Relaxed surfaces of Cu2CdGeTe4 (I-42m)

Miller indices refer to the conventional cell with roughly a = 6.2 Å, c = 12.2 Å. A slab's termination, or an adsorbate's site, needn't be the most stable one. Unless it was free, the lattice is the bulk crystal's, which may come from another functional.

A (102) slab with OH added as an adsorbate (4 Cd, 8 Cu, 4 Ge, 1 H, 1 O and 16 Te atoms), relaxed in RPBE with the first 16 atoms held:
34
Lattice="6.3322 0 0 0 17.6385 0 0 0 21.3399" pbc="T T F"
Te 1.764 2.466 5.826
Te 1.345 6.609 5.86
Te 1.668 15.28 6.033
Te 1.498 11.061 6.057
Cd 0.399 0.183 6.634
Ge 0.267 8.86 6.647
Cu 0.356 4.404 6.684
Cu 0.297 13.223 6.732
Cu 2.858 2.072 8.154
Cd 3.042 6.398 8.249
Cu 2.997 10.967 8.214
Te 4.547 13.085 8.201
Te 4.704 4.057 8.302
Ge 3.068 15.367 8.295
Te 4.668 8.902 8.421
Te 4.509 0.006 8.477
Te 1.345 2.009 10.366
Te 1.525 10.749 10.38
Ge 6.224 4.302 10.545
Te 1.515 15.512 10.518
Te 1.401 6.58 10.641
Cu 6.167 8.719 10.639
Cd 6.129 13.105 10.68
Cu 6.061 17.544 10.691
Cu 3.475 6.501 12.126
Cd 3.563 1.855 12.216
Cu 3.472 15.236 12.152
Ge 3.102 10.845 12.553
Te 4.829 4.404 12.803
Te 4.673 8.682 12.756
Te 4.521 13.06 13.044
Te 4.916 17.191 12.988
H 1.284 10.222 13.914
O 1.988 10.892 13.992

A (102) slab with CO added as an adsorbate (1 C, 4 Cd, 8 Cu, 4 Ge, 1 O and 16 Te atoms), relaxed in RPBE with the first 16 atoms held:
34
Lattice="6.3322 0 0 0 17.6385 0 0 0 21.3399" pbc="T T F"
Te 1.764 2.466 5.826
Te 1.345 6.609 5.86
Te 1.668 15.28 6.033
Te 1.498 11.061 6.057
Cd 0.399 0.183 6.634
Ge 0.267 8.86 6.647
Cu 0.356 4.404 6.684
Cu 0.297 13.223 6.732
Cu 2.858 2.072 8.154
Cd 3.042 6.398 8.249
Cu 2.997 10.967 8.214
Te 4.547 13.085 8.201
Te 4.704 4.057 8.302
Ge 3.068 15.367 8.295
Te 4.668 8.902 8.421
Te 4.509 0.006 8.477
Te 1.332 2.031 10.361
Te 1.491 10.751 10.408
Ge 6.204 4.3 10.55
Te 1.548 15.58 10.544
Cu 6.225 8.616 10.556
Cd 6.19 13.258 10.61
Te 1.437 6.515 10.673
Cu 6.034 17.588 10.678
Cd 3.57 1.796 12.186
Ge 3.389 10.752 12.21
Cu 3.534 15.176 12.155
Te 4.663 8.564 12.67
Te 4.827 4.336 12.813
Cu 3.107 6.361 12.755
Te 4.499 12.976 13.009
Te 4.928 17.143 12.988
C 2.194 6.387 14.386
O 1.684 6.413 15.415

A (102) slab (4 Cd, 8 Cu, 4 Ge and 16 Te atoms), relaxed in RPBE with the first 16 atoms held:
32
Lattice="6.3322 0 0 0 17.6385 0 0 0 21.3399" pbc="T T F"
Te 1.764 2.466 5.826
Te 1.345 6.609 5.86
Te 1.668 15.28 6.033
Te 1.498 11.061 6.057
Cd 0.399 0.183 6.634
Ge 0.267 8.86 6.647
Cu 0.356 4.404 6.684
Cu 0.297 13.223 6.732
Cu 2.858 2.072 8.154
Cd 3.042 6.398 8.249
Cu 2.997 10.967 8.214
Te 4.547 13.085 8.201
Te 4.704 4.057 8.302
Ge 3.068 15.367 8.295
Te 4.668 8.902 8.421
Te 4.509 0.006 8.477
Te 1.34 2.015 10.351
Te 1.49 10.731 10.41
Ge 6.215 4.279 10.548
Te 1.558 15.58 10.546
Te 1.38 6.545 10.646
Cu 6.155 8.654 10.624
Cd 6.209 13.259 10.598
Cu 6.034 17.58 10.679
Cu 3.455 6.403 12.126
Cd 3.567 1.799 12.187
Ge 3.414 10.767 12.181
Cu 3.545 15.192 12.16
Te 4.829 4.343 12.813
Te 4.652 8.581 12.78
Te 4.515 12.986 12.997
Te 4.938 17.157 12.997
